Relaxed structures from a DFT study of an adlayer of OH on Ru/Si-terminated CsCl-type RuSi(110)

They can include metastable forms and reference structures, such as a clean host or a free molecule. Learned potentials proposed many of the starting structures, and made any amorphous part.

A slab (HORu32Si32), relaxed in rev-vdW-DF2 with the first 32 atoms held:
66
Lattice="10.1525 0 0 -3.3842 9.5719 0 0 0 22.5" pbc="T T F"
Ru 0.846 1.196 6
Si 3.384 1.196 6
Ru 5.922 1.196 6
Si 8.46 1.196 6
Si 0 3.59 6
Ru 2.538 3.59 6
Si 5.076 3.59 6
Ru 7.614 3.59 6
Ru -0.846 5.982 6
Si 1.692 5.982 6
Ru 4.23 5.982 6
Si 6.768 5.982 6
Si -1.692 8.375 6
Ru 0.846 8.375 6
Si 3.384 8.375 6
Ru 5.922 8.375 6
Si 0 0 8.072
Ru 2.538 0 8.072
Si 5.076 0 8.072
Ru 7.614 0 8.072
Ru -0.846 2.393 8.072
Si 1.692 2.393 8.072
Ru 4.23 2.393 8.072
Si 6.768 2.393 8.072
Si -1.692 4.786 8.072
Ru 0.846 4.786 8.072
Si 3.384 4.786 8.072
Ru 5.922 4.786 8.072
Ru -2.538 7.179 8.072
Si 0 7.179 8.072
Ru 2.538 7.179 8.072
Si 5.076 7.179 8.072
Ru 2.519 3.564 10.043
Ru 4.249 6.011 10.043
Ru 0.841 1.188 10.093
Ru 5.924 1.2 10.088
Ru 7.613 3.59 10.088
Ru -0.843 5.984 10.088
Ru 0.847 8.374 10.088
Ru 5.93 8.385 10.093
Si 3.384 1.199 10.18
Si 8.465 1.193 10.185
Si 0.003 3.591 10.181
Si 5.042 3.614 10.202
Si 1.725 5.959 10.203
Si 6.766 5.981 10.181
Si -1.696 8.378 10.187
Si 3.383 8.372 10.181
Ru 2.545 0.004 12.127
Ru -0.844 2.4 12.125
Ru 4.217 2.412 12.129
Ru 0.868 4.779 12.132
Ru 5.897 4.791 12.13
Ru 2.55 7.158 12.132
Ru 7.611 7.168 12.127
Ru 4.224 9.565 12.125
Si 6.773 2.388 12.243
Si -0.007 7.182 12.242
Si 5.078 0.001 12.266
Si 1.729 2.445 12.267
Si 8.457 4.783 12.266
Si 5.039 7.125 12.269
Si -3.384 9.571 12.253
Si 3.378 4.784 12.937
O 3.319 4.818 14.61
H 4.014 4.325 15.079

A slab (HORu32Si32), relaxed in rev-vdW-DF2 with the first 32 atoms held:
66
Lattice="10.1525 0 0 -3.3842 9.5719 0 0 0 22.5" pbc="T T F"
Ru 0.846 1.196 6
Si 3.384 1.196 6
Ru 5.922 1.196 6
Si 8.46 1.196 6
Si 0 3.59 6
Ru 2.538 3.59 6
Si 5.076 3.59 6
Ru 7.614 3.59 6
Ru -0.846 5.982 6
Si 1.692 5.982 6
Ru 4.23 5.982 6
Si 6.768 5.982 6
Si -1.692 8.375 6
Ru 0.846 8.375 6
Si 3.384 8.375 6
Ru 5.922 8.375 6
Si 0 0 8.072
Ru 2.538 0 8.072
Si 5.076 0 8.072
Ru 7.614 0 8.072
Ru -0.846 2.393 8.072
Si 1.692 2.393 8.072
Ru 4.23 2.393 8.072
Si 6.768 2.393 8.072
Si -1.692 4.786 8.072
Ru 0.846 4.786 8.072
Si 3.384 4.786 8.072
Ru 5.922 4.786 8.072
Ru -2.538 7.179 8.072
Si 0 7.179 8.072
Ru 2.538 7.179 8.072
Si 5.076 7.179 8.072
Ru 0.837 1.195 10.076
Ru 5.908 1.192 10.139
Ru 2.536 3.599 10.076
Ru 7.609 3.584 10.088
Ru -0.843 5.989 10.088
Ru 4.245 5.973 10.085
Ru 0.846 8.392 10.138
Ru 5.936 8.364 10.085
Si 3.374 1.205 10.169
Si 8.465 1.196 10.162
Si -0.005 3.593 10.179
Si 5.07 3.595 10.202
Si 1.694 5.979 10.162
Si 6.77 5.981 10.175
Si -1.699 8.38 10.203
Si 3.416 8.353 10.174
Ru 7.675 0.008 12.122
Ru 2.464 0.084 12.122
Ru 4.128 2.439 12.121
Ru 9.295 2.381 12.12
Ru 0.853 4.801 12.12
Ru 5.955 4.791 12.132
Ru 2.551 7.119 12.121
Ru 7.621 7.147 12.132
Si 1.624 2.442 12.213
Si 6.764 2.416 12.238
Si -0.022 7.176 12.237
Si -1.672 4.771 12.257
Si 3.405 4.761 12.303
Si 5.071 7.183 12.277
Si 1.895 9.428 12.256
Si -3.351 9.562 12.303
O 4.349 0.506 13.587
H 4.596 0.302 14.512

A slab (HORu32Si32), relaxed in rev-vdW-DF2 with the first 32 atoms held:
66
Lattice="10.1525 0 0 -3.3842 9.5719 0 0 0 22.5" pbc="T T F"
Ru 0.846 1.196 6
Si 3.384 1.196 6
Ru 5.922 1.196 6
Si 8.46 1.196 6
Si 0 3.59 6
Ru 2.538 3.59 6
Si 5.076 3.59 6
Ru 7.614 3.59 6
Ru -0.846 5.982 6
Si 1.692 5.982 6
Ru 4.23 5.982 6
Si 6.768 5.982 6
Si -1.692 8.375 6
Ru 0.846 8.375 6
Si 3.384 8.375 6
Ru 5.922 8.375 6
Si 0 0 8.072
Ru 2.538 0 8.072
Si 5.076 0 8.072
Ru 7.614 0 8.072
Ru -0.846 2.393 8.072
Si 1.692 2.393 8.072
Ru 4.23 2.393 8.072
Si 6.768 2.393 8.072
Si -1.692 4.786 8.072
Ru 0.846 4.786 8.072
Si 3.384 4.786 8.072
Ru 5.922 4.786 8.072
Ru -2.538 7.179 8.072
Si 0 7.179 8.072
Ru 2.538 7.179 8.072
Si 5.076 7.179 8.072
Ru 5.943 1.223 10.043
Ru 0.828 8.348 10.043
Ru 0.846 1.196 10.088
Ru 2.537 3.585 10.088
Ru 7.62 3.599 10.093
Ru -0.853 5.974 10.093
Ru 4.229 5.983 10.088
Ru 5.918 8.373 10.089
Si 3.419 1.172 10.202
Si 8.457 1.194 10.181
Si -0.004 3.592 10.185
Si 5.076 3.586 10.181
Si 1.693 5.986 10.18
Si 6.772 5.98 10.187
Si -1.69 8.376 10.181
Si 3.351 8.399 10.203
Ru 7.592 0.005 12.133
Ru 4.244 2.37 12.13
Ru 9.303 2.386 12.125
Ru 0.852 4.792 12.125
Ru 5.914 4.78 12.127
Ru -2.535 7.188 12.127
Ru 2.525 7.199 12.131
Ru -0.824 9.567 12.129
Si 1.687 2.397 12.243
Si 5.082 7.174 12.242
Si 0.001 0.002 12.266
Si 6.731 2.341 12.265
Si -1.693 4.787 12.253
Si 3.383 4.783 12.266
Si 0.037 7.233 12.27
Si 1.694 9.566 12.937
O 1.751 9.526 14.61
H 4.443 0.451 15.08

A slab (HORu32Si32), relaxed in rev-vdW-DF2 with the first 32 atoms held:
66
Lattice="10.1525 0 0 -3.3842 9.5719 0 0 0 22.5" pbc="T T F"
Ru 0.846 1.196 6
Si 3.384 1.196 6
Ru 5.922 1.196 6
Si 8.46 1.196 6
Si 0 3.59 6
Ru 2.538 3.59 6
Si 5.076 3.59 6
Ru 7.614 3.59 6
Ru -0.846 5.982 6
Si 1.692 5.982 6
Ru 4.23 5.982 6
Si 6.768 5.982 6
Si -1.692 8.375 6
Ru 0.846 8.375 6
Si 3.384 8.375 6
Ru 5.922 8.375 6
Si 0 0 8.072
Ru 2.538 0 8.072
Si 5.076 0 8.072
Ru 7.614 0 8.072
Ru -0.846 2.393 8.072
Si 1.692 2.393 8.072
Ru 4.23 2.393 8.072
Si 6.768 2.393 8.072
Si -1.692 4.786 8.072
Ru 0.846 4.786 8.072
Si 3.384 4.786 8.072
Ru 5.922 4.786 8.072
Ru -2.538 7.179 8.072
Si 0 7.179 8.072
Ru 2.538 7.179 8.072
Si 5.076 7.179 8.072
Ru 5.903 1.168 10.043
Ru 7.631 3.617 10.043
Ru 0.842 1.195 10.088
Ru 2.541 3.588 10.089
Ru -0.839 5.989 10.094
Ru 4.229 5.978 10.089
Ru 0.839 8.365 10.092
Ru 5.922 8.375 10.087
Si 3.387 1.198 10.181
Si 8.425 1.22 10.201
Si -0.003 3.588 10.181
Si 5.109 3.565 10.204
Si 1.688 5.984 10.187
Si 6.768 5.979 10.182
Si -1.688 8.372 10.185
Si 3.384 8.377 10.18
Ru 2.539 0.009 12.125
Ru 7.606 0.015 12.13
Ru 4.258 2.384 12.133
Ru 9.277 2.4 12.129
Ru 0.847 4.774 12.128
Ru 5.933 4.769 12.133
Ru 2.543 7.186 12.126
Ru 7.611 7.173 12.127
Si 3.379 4.79 12.244
Si -3.378 9.569 12.243
Si 5.115 0.051 12.27
Si 1.688 2.389 12.266
Si 8.426 4.736 12.267
Si 0.002 7.178 12.254
Si 5.078 7.179 12.267
Si 6.76 2.384 12.934
O 6.71 2.419 14.607
H 7.42 1.942 15.072

A slab (H4O4Ru32Si32), relaxed in rev-vdW-DF2 with the first 32 atoms held:
72
Lattice="10.1525 0 0 -3.3842 9.5719 0 0 0 22.5" pbc="T T F"
Ru 0.846 1.196 6
Si 3.384 1.196 6
Ru 5.922 1.196 6
Si 8.46 1.196 6
Si 0 3.59 6
Ru 2.538 3.59 6
Si 5.076 3.59 6
Ru 7.614 3.59 6
Ru -0.846 5.982 6
Si 1.692 5.982 6
Ru 4.23 5.982 6
Si 6.768 5.982 6
Si -1.692 8.375 6
Ru 0.846 8.375 6
Si 3.384 8.375 6
Ru 5.922 8.375 6
Si 0 0 8.072
Ru 2.538 0 8.072
Si 5.076 0 8.072
Ru 7.614 0 8.072
Ru -0.846 2.393 8.072
Si 1.692 2.393 8.072
Ru 4.23 2.393 8.072
Si 6.768 2.393 8.072
Si -1.692 4.786 8.072
Ru 0.846 4.786 8.072
Si 3.384 4.786 8.072
Ru 5.922 4.786 8.072
Ru -2.538 7.179 8.072
Si 0 7.179 8.072
Ru 2.538 7.179 8.072
Si 5.076 7.179 8.072
Ru 5.968 1.229 10.074
Ru 0.883 1.269 10.072
Ru 7.66 3.622 10.073
Ru 2.576 3.662 10.071
Ru -0.8 6.014 10.074
Ru 4.268 6.055 10.072
Ru 0.892 8.408 10.074
Ru 5.96 8.447 10.071
Si 3.357 1.177 10.152
Si 8.493 1.218 10.198
Si 0.032 3.611 10.198
Si 5.05 3.57 10.152
Si 1.725 6.004 10.199
Si 6.742 5.963 10.152
Si -1.718 8.356 10.152
Si 3.417 8.396 10.198
Ru 7.608 0.07 12.117
Ru 4.141 2.284 12.103
Ru -0.855 2.465 12.118
Ru 5.832 4.678 12.102
Ru 0.839 4.857 12.118
Ru 7.525 7.07 12.102
Ru 2.53 7.251 12.118
Ru -0.936 9.464 12.102
Si 6.702 2.357 12.248
Si 8.394 4.75 12.248
Si -0.066 7.143 12.248
Si 1.626 9.537 12.248
Si 1.636 2.176 12.461
Si 3.329 4.569 12.462
Si 5.021 6.962 12.462
Si 6.713 9.354 12.462
O 9.256 0.004 13.99
O 0.787 2.397 13.985
O 2.484 4.79 13.988
O 4.171 7.183 13.986
H 0.58 1.576 14.481
H 2.28 3.969 14.486
H 3.965 6.362 14.482
H 5.668 8.755 14.487

A slab (H4O4Ru32Si32), relaxed in rev-vdW-DF2 with the first 32 atoms held:
72
Lattice="10.1525 0 0 -3.3842 9.5719 0 0 0 22.5" pbc="T T F"
Ru 0.846 1.196 6
Si 3.384 1.196 6
Ru 5.922 1.196 6
Si 8.46 1.196 6
Si 0 3.59 6
Ru 2.538 3.59 6
Si 5.076 3.59 6
Ru 7.614 3.59 6
Ru -0.846 5.982 6
Si 1.692 5.982 6
Ru 4.23 5.982 6
Si 6.768 5.982 6
Si -1.692 8.375 6
Ru 0.846 8.375 6
Si 3.384 8.375 6
Ru 5.922 8.375 6
Si 0 0 8.072
Ru 2.538 0 8.072
Si 5.076 0 8.072
Ru 7.614 0 8.072
Ru -0.846 2.393 8.072
Si 1.692 2.393 8.072
Ru 4.23 2.393 8.072
Si 6.768 2.393 8.072
Si -1.692 4.786 8.072
Ru 0.846 4.786 8.072
Si 3.384 4.786 8.072
Ru 5.922 4.786 8.072
Ru -2.538 7.179 8.072
Si 0 7.179 8.072
Ru 2.538 7.179 8.072
Si 5.076 7.179 8.072
Ru 0.846 1.196 10.008
Ru 2.538 3.589 10.008
Ru 4.231 5.982 10.008
Ru 5.923 8.375 10.008
Ru 5.923 1.196 10.085
Ru 7.615 3.589 10.085
Ru -0.846 5.982 10.085
Ru 0.846 8.375 10.085
Si 3.346 1.224 10.201
Si 8.499 1.169 10.201
Si 0.039 3.562 10.201
Si 5.038 3.616 10.201
Si 1.731 5.955 10.201
Si 6.73 6.01 10.201
Si 3.424 8.348 10.201
Si -1.731 8.402 10.201
Ru 2.502 0.025 12.133
Ru -0.811 2.368 12.133
Ru 4.194 2.418 12.134
Ru 0.881 4.761 12.135
Ru 5.886 4.811 12.133
Ru 2.573 7.154 12.133
Ru 7.578 7.204 12.135
Ru 4.266 9.547 12.135
Si 5.076 -0.001 12.203
Si 6.767 2.392 12.203
Si 8.459 4.786 12.203
Si -0.002 7.178 12.203
Si 1.688 2.385 12.865
Si 3.379 4.778 12.864
Si 5.071 7.171 12.866
Si 6.765 9.566 12.865
O 1.64 2.324 14.558
O 3.332 4.716 14.557
O 5.023 7.109 14.559
O 6.717 9.504 14.558
H 0.459 0.65 14.995
H 2.15 3.041 14.995
H 3.841 5.433 14.995
H 5.533 7.825 14.997

A slab (H4O4Ru32Si32), relaxed in rev-vdW-DF2 with the first 32 atoms held:
72
Lattice="10.1525 0 0 -3.3842 9.5719 0 0 0 22.5" pbc="T T F"
Ru 0.846 1.196 6
Si 3.384 1.196 6
Ru 5.922 1.196 6
Si 8.46 1.196 6
Si 0 3.59 6
Ru 2.538 3.59 6
Si 5.076 3.59 6
Ru 7.614 3.59 6
Ru -0.846 5.982 6
Si 1.692 5.982 6
Ru 4.23 5.982 6
Si 6.768 5.982 6
Si -1.692 8.375 6
Ru 0.846 8.375 6
Si 3.384 8.375 6
Ru 5.922 8.375 6
Si 0 0 8.072
Ru 2.538 0 8.072
Si 5.076 0 8.072
Ru 7.614 0 8.072
Ru -0.846 2.393 8.072
Si 1.692 2.393 8.072
Ru 4.23 2.393 8.072
Si 6.768 2.393 8.072
Si -1.692 4.786 8.072
Ru 0.846 4.786 8.072
Si 3.384 4.786 8.072
Ru 5.922 4.786 8.072
Ru -2.538 7.179 8.072
Si 0 7.179 8.072
Ru 2.538 7.179 8.072
Si 5.076 7.179 8.072
Ru 2.526 3.578 10.027
Ru -0.85 5.965 10.021
Ru 4.265 6.016 10.04
Ru 0.88 8.409 10.025
Ru 5.944 1.22 10.09
Ru 7.604 3.597 10.059
Ru 5.94 8.422 10.064
Ru 0.858 1.207 10.217
Si 3.385 1.172 10.206
Si 8.443 1.191 10.197
Si -0.005 3.581 10.168
Si 5.04 3.602 10.185
Si 1.697 5.981 10.194
Si 6.753 5.963 10.159
Si -1.665 8.342 10.186
Si 3.39 8.365 10.156
Ru 4.2 2.419 12.113
Ru 9.197 2.456 12.118
Ru 5.873 4.743 12.137
Ru 0.818 4.817 12.082
Ru 7.579 7.116 12.066
Ru 2.558 7.153 12.114
Ru -0.778 9.4 12.132
Ru 4.205 9.501 12.136
Si -1.701 4.837 12.198
Si 6.733 2.337 12.257
Si 1.763 2.454 12.325
Si 5.029 7.075 12.317
Si 1.64 9.512 12.255
Si 6.657 9.571 12.314
Si 3.404 4.819 12.838
Si 0.021 7.122 12.843
O -2.538 9.471 13.767
O 1.254 2.433 13.993
H 0.963 0.784 14.221
H 1.754 3.114 14.509
O 2.981 4.657 14.493
O -0.035 6.986 14.522
H 2.54 5.444 14.867
H -0.659 7.584 14.973

A slab (H6O6Ru32Si32), relaxed in rev-vdW-DF2 with the first 32 atoms held:
76
Lattice="10.1525 0 0 -3.3842 9.5719 0 0 0 22.5" pbc="T T F"
Ru 0.846 1.196 6
Si 3.384 1.196 6
Ru 5.922 1.196 6
Si 8.46 1.196 6
Si 0 3.59 6
Ru 2.538 3.59 6
Si 5.076 3.59 6
Ru 7.614 3.59 6
Ru -0.846 5.982 6
Si 1.692 5.982 6
Ru 4.23 5.982 6
Si 6.768 5.982 6
Si -1.692 8.375 6
Ru 0.846 8.375 6
Si 3.384 8.375 6
Ru 5.922 8.375 6
Si 0 0 8.072
Ru 2.538 0 8.072
Si 5.076 0 8.072
Ru 7.614 0 8.072
Ru -0.846 2.393 8.072
Si 1.692 2.393 8.072
Ru 4.23 2.393 8.072
Si 6.768 2.393 8.072
Si -1.692 4.786 8.072
Ru 0.846 4.786 8.072
Si 3.384 4.786 8.072
Ru 5.922 4.786 8.072
Ru -2.538 7.179 8.072
Si 0 7.179 8.072
Ru 2.538 7.179 8.072
Si 5.076 7.179 8.072
Ru 5.926 1.175 10.04
Ru 2.533 3.574 10.03
Ru 7.602 3.612 10.032
Ru -0.851 5.961 10.017
Ru 4.253 6.025 10.019
Ru 0.852 8.373 9.997
Si 6.764 5.978 10.136
Ru 5.932 8.448 10.071
Si 3.424 1.157 10.212
Si -0.03 3.567 10.154
Si 5.076 3.59 10.183
Si 1.674 5.971 10.184
Si -1.647 8.351 10.19
Si 3.372 8.378 10.157
Ru 0.885 1.198 10.271
Si 8.4 1.204 10.253
Ru 4.29 2.428 12.121
Ru 9.151 2.476 12.128
Ru 0.779 4.769 12.059
Ru 5.848 4.825 12.119
Ru 2.523 7.138 12.073
Ru 7.616 7.123 12.054
Ru -0.697 9.402 12.149
Si 8.381 4.811 12.231
Si 5.057 7.129 12.23
Ru 4.23 9.439 12.166
Si 10.05 0.01 12.312
Si 1.868 2.38 12.253
Si 5.062 0.057 12.517
Si 3.366 4.813 12.74
Si 6.816 2.636 12.835
Si -0.02 7.05 12.798
O -2.535 9.496 13.765
O 1.21 2.502 13.864
O 2.664 9.453 13.945
H 0.936 0.809 14.214
H 6.233 0.726 14.446
H 1.703 3.195 14.377
O 2.905 4.674 14.4
O 6.724 2.389 14.536
O 0.104 6.884 14.478
H 2.413 5.45 14.742
H 6.063 2.969 14.96
H -0.26 7.62 15.004

A slab (H6O6Ru32Si32), relaxed in rev-vdW-DF2 with the first 32 atoms held:
76
Lattice="10.1525 0 0 -3.3842 9.5719 0 0 0 22.5" pbc="T T F"
Ru 0.846 1.196 6
Si 3.384 1.196 6
Ru 5.922 1.196 6
Si 8.46 1.196 6
Si 0 3.59 6
Ru 2.538 3.59 6
Si 5.076 3.59 6
Ru 7.614 3.59 6
Ru -0.846 5.982 6
Si 1.692 5.982 6
Ru 4.23 5.982 6
Si 6.768 5.982 6
Si -1.692 8.375 6
Ru 0.846 8.375 6
Si 3.384 8.375 6
Ru 5.922 8.375 6
Si 0 0 8.072
Ru 2.538 0 8.072
Si 5.076 0 8.072
Ru 7.614 0 8.072
Ru -0.846 2.393 8.072
Si 1.692 2.393 8.072
Ru 4.23 2.393 8.072
Si 6.768 2.393 8.072
Si -1.692 4.786 8.072
Ru 0.846 4.786 8.072
Si 3.384 4.786 8.072
Ru 5.922 4.786 8.072
Ru -2.538 7.179 8.072
Si 0 7.179 8.072
Ru 2.538 7.179 8.072
Si 5.076 7.179 8.072
Ru 0.853 1.181 9.982
Ru 2.539 3.569 9.995
Ru 4.206 5.976 9.991
Ru 5.912 8.373 9.988
Ru 5.847 1.101 10.057
Ru -0.936 5.854 10.148
Ru 0.756 8.272 10.087
Si 3.349 1.219 10.185
Si 8.495 1.158 10.179
Si 0.078 3.545 10.172
Ru 7.551 3.462 10.226
Si 5.032 3.633 10.209
Si 1.74 5.965 10.176
Si 6.715 6.03 10.188
Si 3.411 8.34 10.18
Si -1.745 8.414 10.205
Ru 2.53 0.049 12.13
Ru -0.643 2.256 12.103
Ru 4.222 2.424 12.126
Ru 0.981 4.78 12.118
Ru 5.799 4.944 12.093
Ru 2.556 7.191 12.131
Ru 7.499 7.295 12.107
Ru 4.253 9.56 12.099
Si 5.07 0.005 12.199
Si -1.435 4.58 12.181
Si -0.03 7.204 12.202
Si 6.719 2.352 12.364
Si 1.753 2.433 12.837
Si 3.458 4.864 12.888
Si 5.003 7.231 12.901
Si 6.745 9.491 12.875
O 7.812 5.074 13.554
O 7.019 2.595 14.056
H 7.584 4.306 14.15
H 7.501 1.86 14.486
O 1.706 2.371 14.531
O 9.993 0.061 14.569
O 3.405 4.71 14.579
O 5.077 7.139 14.593
H 0.44 0.739 14.952
H 2.236 3.078 14.964
H 3.93 5.396 15.045
H 5.572 7.873 15.016

A slab (H6O6Ru32Si32), relaxed in rev-vdW-DF2 with the first 32 atoms held:
76
Lattice="10.1525 0 0 -3.3842 9.5719 0 0 0 22.5" pbc="T T F"
Ru 0.846 1.196 6
Si 3.384 1.196 6
Ru 5.922 1.196 6
Si 8.46 1.196 6
Si 0 3.59 6
Ru 2.538 3.59 6
Si 5.076 3.59 6
Ru 7.614 3.59 6
Ru -0.846 5.982 6
Si 1.692 5.982 6
Ru 4.23 5.982 6
Si 6.768 5.982 6
Si -1.692 8.375 6
Ru 0.846 8.375 6
Si 3.384 8.375 6
Ru 5.922 8.375 6
Si 0 0 8.072
Ru 2.538 0 8.072
Si 5.076 0 8.072
Ru 7.614 0 8.072
Ru -0.846 2.393 8.072
Si 1.692 2.393 8.072
Ru 4.23 2.393 8.072
Si 6.768 2.393 8.072
Si -1.692 4.786 8.072
Ru 0.846 4.786 8.072
Si 3.384 4.786 8.072
Ru 5.922 4.786 8.072
Ru -2.538 7.179 8.072
Si 0 7.179 8.072
Ru 2.538 7.179 8.072
Si 5.076 7.179 8.072
Ru 2.512 3.642 10.033
Ru -0.853 5.976 9.968
Ru 4.278 6.035 10.015
Ru 0.874 1.216 10.099
Ru 7.576 3.548 10.067
Si -1.663 8.314 10.14
Ru 0.902 8.404 10.052
Ru 5.981 8.395 10.1
Si 3.35 1.189 10.172
Si 8.496 1.171 10.231
Si -0.033 3.608 10.168
Si 5.018 3.589 10.174
Si 6.785 5.92 10.207
Si 1.683 5.993 10.157
Si 3.41 8.367 10.186
Ru 5.933 1.205 10.268
Ru 4.004 2.449 12.105
Ru -0.825 2.494 12.124
Ru 5.726 4.753 12.133
Ru 0.64 4.949 12.063
Ru -2.442 7.052 12.128
Ru 2.638 7.06 12.071
Ru -0.854 9.38 12.112
Si 4.961 0.022 12.237
Si 6.966 2.361 12.24
Si 5.181 7.107 12.205
Ru 4.321 9.433 12.162
Si 6.761 9.446 12.253
Si 1.688 2.052 12.487
Si 3.064 4.64 12.601
Si 0.114 7.225 12.741
Si 8.32 4.728 12.788
O 5.829 0.014 13.77
O 6.169 2.66 13.774
O 0.751 2.294 13.916
O 2.214 4.611 14.13
H 5.872 0.923 14.166
O 1.136 7.204 14.165
H 1.003 3.151 14.342
H 6.75 3.223 14.357
O 8.086 4.505 14.485
H 1.984 5.516 14.459
H 1.422 8.086 14.499
H 7.844 5.331 14.944

A slab (H8O8Ru32Si32), relaxed in rev-vdW-DF2 with the first 32 atoms held:
80
Lattice="10.1525 0 0 -3.3842 9.5719 0 0 0 22.5" pbc="T T F"
Ru 0.846 1.196 6
Si 3.384 1.196 6
Ru 5.922 1.196 6
Si 8.46 1.196 6
Si 0 3.59 6
Ru 2.538 3.59 6
Si 5.076 3.59 6
Ru 7.614 3.59 6
Ru -0.846 5.982 6
Si 1.692 5.982 6
Ru 4.23 5.982 6
Si 6.768 5.982 6
Si -1.692 8.375 6
Ru 0.846 8.375 6
Si 3.384 8.375 6
Ru 5.922 8.375 6
Si 0 0 8.072
Ru 2.538 0 8.072
Si 5.076 0 8.072
Ru 7.614 0 8.072
Ru -0.846 2.393 8.072
Si 1.692 2.393 8.072
Ru 4.23 2.393 8.072
Si 6.768 2.393 8.072
Si -1.692 4.786 8.072
Ru 0.846 4.786 8.072
Si 3.384 4.786 8.072
Ru 5.922 4.786 8.072
Ru -2.538 7.179 8.072
Si 0 7.179 8.072
Ru 2.538 7.179 8.072
Si 5.076 7.179 8.072
Ru -0.851 5.979 9.952
Ru 4.225 5.979 9.952
Ru 0.906 8.389 10.05
Ru 5.982 8.389 10.05
Ru 2.469 3.569 10.065
Ru 7.545 3.569 10.065
Ru 0.849 1.184 10.23
Si 3.398 1.195 10.215
Ru 5.925 1.184 10.23
Si 8.474 1.195 10.215
Si -0.059 3.619 10.162
Si 5.017 3.618 10.162
Si 1.694 5.988 10.173
Si 6.77 5.987 10.173
Si 3.446 8.35 10.164
Si -1.63 8.35 10.164
Ru 4.157 2.553 12.128
Ru 9.234 2.553 12.128
Ru 0.638 4.946 12.066
Ru 5.715 4.945 12.066
Ru -2.342 7.049 12.076
Ru 2.735 7.049 12.076
Ru -0.745 9.424 12.13
Ru 4.332 9.424 12.13
Si 1.809 2.329 12.231
Si 6.886 2.33 12.23
Si 1.626 9.553 12.265
Si 6.703 9.553 12.265
Si 3.114 4.698 12.706
Si 8.191 4.698 12.706
Si 0.253 7.258 12.745
Si 5.329 7.258 12.745
O 0.913 2.443 13.749
O 5.989 2.444 13.749
O -2.576 9.458 13.785
O 2.503 9.459 13.783
H 0.869 0.791 14.197
H 5.946 0.793 14.196
H 1.249 3.233 14.256
H 6.325 3.233 14.256
O 2.398 4.644 14.29
O 7.477 4.644 14.29
O 0.84 7.172 14.363
O 5.915 7.172 14.363
H 2.026 5.514 14.576
H 7.105 5.514 14.577
H 1.235 8.017 14.667
H 6.309 8.017 14.668

A slab (H8O8Ru32Si32), relaxed in rev-vdW-DF2 with the first 32 atoms held:
80
Lattice="10.1525 0 0 -3.3842 9.5719 0 0 0 22.5" pbc="T T F"
Ru 0.846 1.196 6
Si 3.384 1.196 6
Ru 5.922 1.196 6
Si 8.46 1.196 6
Si 0 3.59 6
Ru 2.538 3.59 6
Si 5.076 3.59 6
Ru 7.614 3.59 6
Ru -0.846 5.982 6
Si 1.692 5.982 6
Ru 4.23 5.982 6
Si 6.768 5.982 6
Si -1.692 8.375 6
Ru 0.846 8.375 6
Si 3.384 8.375 6
Ru 5.922 8.375 6
Si 0 0 8.072
Ru 2.538 0 8.072
Si 5.076 0 8.072
Ru 7.614 0 8.072
Ru -0.846 2.393 8.072
Si 1.692 2.393 8.072
Ru 4.23 2.393 8.072
Si 6.768 2.393 8.072
Si -1.692 4.786 8.072
Ru 0.846 4.786 8.072
Si 3.384 4.786 8.072
Ru 5.922 4.786 8.072
Ru -2.538 7.179 8.072
Si 0 7.179 8.072
Ru 2.538 7.179 8.072
Si 5.076 7.179 8.072
Ru 0.845 1.199 9.949
Ru 4.229 5.985 9.949
Ru 2.542 3.589 9.977
Ru 5.926 8.375 9.977
Si 8.542 1.125 10.174
Ru 5.926 1.199 10.184
Si 3.314 1.278 10.174
Si 0.036 3.556 10.157
Si 5.04 3.622 10.158
Si 1.774 5.912 10.174
Ru -0.841 5.985 10.184
Si 6.698 6.063 10.174
Si 3.42 8.342 10.157
Si -1.728 8.408 10.158
Ru 7.614 3.594 10.267
Ru 0.845 8.38 10.267
Ru 2.291 0.184 12.078
Ru -0.605 2.235 12.092
Ru 4.131 2.563 12.104
Ru 0.968 4.619 12.091
Ru 5.675 4.969 12.078
Ru 2.779 7.022 12.092
Ru 7.517 7.349 12.104
Ru 4.352 9.405 12.092
Si 4.755 0.217 12.188
Si 7.079 2.155 12.185
Si 8.14 5.002 12.188
Si 0.311 6.94 12.185
Si 1.817 2.419 12.953
Si 3.271 4.771 12.951
Si 5.203 7.206 12.953
Si 6.654 9.555 12.951
O 6.371 2.476 13.713
O -1.499 4.472 13.735
O -0.4 7.26 13.713
O 1.887 9.259 13.735
H 6.865 3.135 14.248
H 0.091 7.92 14.249
H 5.595 0.426 14.296
H -1.176 5.21 14.297
O 1.652 2.364 14.644
O 3.367 4.723 14.647
O 5.037 7.15 14.644
O 6.751 9.507 14.647
H 0.479 0.696 15.021
H 3.864 5.483 15.021
H 2.142 3.083 15.098
H 5.527 7.869 15.098
